Relaxed structures from a DFT study of Mn on Si's site in Si (Fd-3m)

They can include metastable forms, forms that only their symmetry keeps from distorting, and reference structures, such as a clean host or a free molecule. Many lattices were held, and may come from another functional. Learned potentials proposed many of the starting structures, and made any amorphous part.

A supercell with the defect (1 Mn and 215 Si atoms, charge -1, net moment 4 μB), relaxed in HSE06:
216
Lattice="16.3327 0 0 0 0 16.3327 0 -16.3327 0" pbc="T T T"
Si 0.68 -15.654 0.678
Si 6.137 -15.65 0.689
Si 11.571 -15.654 0.675
Si 3.403 -12.927 0.681
Si 8.85 -12.93 0.677
Si 14.292 -12.933 0.675
Si 0.681 -10.206 0.679
Si 6.125 -10.208 0.68
Si 11.569 -10.211 0.677
Si 3.401 -7.486 0.682
Si 8.847 -7.487 0.681
Si 14.29 -7.499 0.686
Si 0.68 -4.768 0.682
Si 6.121 -4.765 0.683
Si 11.568 -4.768 0.682
Si 3.403 -2.044 0.683
Si 8.838 -2.045 0.691
Si 14.291 -2.044 0.678
Si 4.766 -14.288 2.039
Si 10.211 -14.291 2.036
Si 15.653 -14.29 2.039
Si 2.044 -11.564 2.04
Si 7.488 -11.569 2.039
Si 12.932 -11.569 2.036
Si 4.764 -8.846 2.042
Si 10.209 -8.848 2.04
Si 15.652 -8.847 2.043
Si 2.041 -6.125 2.046
Si 7.486 -6.125 2.042
Si 12.929 -6.131 2.041
Si 4.761 -3.404 2.046
Si 10.207 -3.407 2.042
Si 15.652 -3.404 2.04
Si 2.042 -0.68 2.041
Si 7.484 -0.682 2.043
Si 12.931 -0.682 2.039
Si 14.289 -15.651 3.4
Si 3.404 -15.65 3.399
Si 8.838 -15.65 3.389
Si 0.681 -12.925 3.398
Si 6.123 -12.927 3.403
Si 11.57 -12.929 3.398
Si 3.401 -10.204 3.406
Si 8.847 -10.208 3.402
Si 14.29 -10.2 3.395
Si 0.679 -7.485 3.408
Si 6.122 -7.484 3.405
Si 11.567 -7.487 3.405
Si 3.398 -4.763 3.409
Si 8.845 -4.764 3.406
Si 14.289 -4.767 3.4
Si 0.678 -2.04 3.402
Si 6.127 -2.042 3.4
Si 11.566 -2.043 3.399
Si 15.651 -11.553 4.747
Si 10.184 -0.682 4.738
Si 2.042 -14.288 4.757
Si 7.488 -14.288 4.76
Si 12.927 -14.288 4.76
Si 4.762 -11.566 4.765
Si 10.21 -11.568 4.761
Si 2.04 -8.844 4.77
Si 7.486 -8.846 4.764
Si 12.931 -8.845 4.765
Si 4.761 -6.123 4.767
Si 10.208 -6.124 4.766
Si 15.65 -6.12 4.768
Si 2.038 -3.396 4.769
Si 7.482 -3.403 4.766
Si 12.93 -3.403 4.76
Si 4.776 -0.676 4.752
Si 15.651 -0.678 4.762
Si 11.531 -15.654 6.087
Si 0.677 -15.641 6.118
Si 6.13 -15.65 6.122
Si 3.402 -12.93 6.126
Si 8.846 -12.926 6.123
Si 14.297 -12.909 6.099
Si 0.68 -10.21 6.127
Si 6.121 -10.204 6.126
Si 11.57 -10.209 6.126
Si 3.396 -7.477 6.131
Si 8.845 -7.485 6.127
Si 14.289 -7.483 6.13
Si 0.668 -4.75 6.135
Si 6.119 -4.763 6.129
Si 11.569 -4.762 6.127
Si 3.42 -2.032 6.109
Si 8.845 -2.044 6.124
Si 14.278 -2.032 6.121
Si 12.879 -0.668 7.437
Si 4.772 -14.287 7.484
Si 10.205 -14.29 7.48
Si 15.631 -14.275 7.456
Si 2.035 -11.579 7.492
Si 7.487 -11.563 7.483
Si 12.932 -11.573 7.483
Si 4.757 -8.844 7.487
Si 10.211 -8.844 7.485
Si 15.652 -8.847 7.488
Si 2.034 -6.112 7.494
Si 7.482 -6.124 7.487
Si 12.936 -6.115 7.493
Si 4.759 -3.396 7.489
Si 10.209 -3.401 7.49
Si 15.644 -3.372 7.502
Si 2.071 -0.659 7.458
Si 7.488 -0.68 7.485
Si 14.248 -15.65 8.731
Si 8.849 -15.653 8.847
Si 3.413 -15.641 8.849
Si 0.677 -12.953 8.849
Si 6.13 -12.924 8.846
Si 11.568 -12.934 8.849
Si 3.4 -10.21 8.847
Si 8.847 -10.203 8.846
Si 14.293 -10.214 8.848
Si 6.121 -7.486 8.848
Si 11.571 -7.485 8.849
Si 8.846 -4.768 8.847
Si 0.745 -2.025 8.797
Si 6.127 -2.041 8.849
Si 11.575 -2.044 8.848
Si 0.676 -7.482 8.852
Si 3.398 -4.755 8.859
Si 14.283 -4.745 8.864
Si 2.072 -14.276 10.224
Si 7.489 -14.29 10.207
Si 12.942 -14.318 10.175
Si 4.78 -11.554 10.208
Si 10.207 -11.567 10.203
Si 15.655 -11.582 10.205
Si 2.039 -8.847 10.208
Si 7.484 -8.846 10.208
Si 12.934 -8.849 10.207
Si 4.763 -6.123 10.211
Si 10.193 -6.142 10.211
Si 15.651 -6.115 10.21
Si 2.035 -3.38 10.219
Si 7.488 -3.404 10.208
Si 12.903 -3.415 10.24
Si 4.767 -0.678 10.209
Si 10.212 -0.683 10.206
Mn 15.612 -0.649 10.24
Si 0.801 -15.66 11.605
Si 6.128 -15.651 11.571
Si 11.586 -15.666 11.564
Si 14.304 -12.967 11.553
Si 3.427 -12.911 11.563
Si 8.852 -12.932 11.568
Si 0.679 -10.215 11.567
Si 6.132 -10.201 11.57
Si 11.577 -10.218 11.567
Si 3.398 -7.484 11.571
Si 8.842 -7.5 11.57
Si 14.291 -7.484 11.57
Si 6.129 -4.768 11.572
Si 11.545 -4.786 11.565
Si 0.666 -4.746 11.578
Si 14.235 -2.098 11.628
Si 3.412 -2.036 11.583
Si 8.85 -2.044 11.569
Si 4.768 -14.289 12.932
Si 10.219 -14.3 12.92
Si 15.683 -14.325 12.909
Si 2.044 -11.575 12.927
Si 7.49 -11.569 12.928
Si 12.945 -11.591 12.915
Si 10.214 -8.855 12.928
Si 4.762 -8.847 12.929
Si 15.653 -8.849 12.927
Si 2.035 -6.117 12.925
Si 7.488 -6.132 12.931
Si 12.929 -6.123 12.932
Si 4.771 -3.406 12.932
Si 10.206 -3.408 12.933
Si 7.489 -0.682 12.93
Si 15.621 -3.417 12.957
Si 2.092 -0.674 12.98
Si 12.906 -0.713 12.953
Si 3.44 -15.655 14.328
Si 8.852 -15.654 14.29
Si 14.295 -15.668 14.273
Si 0.677 -12.94 14.286
Si 6.129 -12.929 14.29
Si 11.576 -12.938 14.284
Si 3.401 -10.21 14.29
Si 8.85 -10.211 14.29
Si 14.293 -10.218 14.283
Si 0.679 -7.486 14.29
Si 6.122 -7.488 14.293
Si 11.572 -7.491 14.289
Si 3.401 -4.763 14.291
Si 8.846 -4.769 14.293
Si 14.296 -4.787 14.316
Si 0.679 -2.045 14.286
Si 6.131 -2.044 14.295
Si 11.545 -2.042 14.315
Si 7.491 -14.291 15.649
Si 12.941 -14.301 15.641
Si 4.765 -11.569 15.65
Si 10.214 -11.574 15.646
Si 15.657 -11.571 15.649
Si 12.933 -8.855 15.646
Si 2.042 -8.845 15.649
Si 15.655 -0.683 15.648
Si 2.047 -14.291 15.653
Si 7.488 -8.848 15.651
Si 4.762 -6.125 15.653
Si 10.21 -6.129 15.651
Si 15.65 -6.143 15.669
Si 2.038 -3.402 15.652
Si 7.487 -3.407 15.655
Si 12.927 -3.408 15.654
Si 4.788 -0.683 15.675
Si 10.192 -0.685 15.668
